Relaxed crystal structures

HfTiSi4 (Amm2), relaxed in r2SCAN:
{"group": "Amm2", "cell": {"a": 3.603, "b": 3.589, "c": 14.102}, "sites": [["Hf", "2a", 0, 0, 0], ["Ti", "2b", 0.5, 0, 0.2095], ["Si", "2a", 0, 0, 0.3502], ["Si", "2a", 0, 0, 0.669], ["Si", "2b", 0.5, 0, 0.5583], ["Si", "2b", 0.5, 0, 0.8504]]}

HfTiIr6 (P4/mmm), relaxed in r2SCAN:
{"group": "P4/mmm", "cell": {"a": 3.899, "c": 7.787}, "sites": [["Hf", "1a", 0, 0, 0], ["Ti", "1b", 0, 0, 0.5], ["Ir", "1c", 0.5, 0.5, 0], ["Ir", "1d", 0.5, 0.5, 0.5], ["Ir", "4i", 0, 0.5, 0.2575]]}
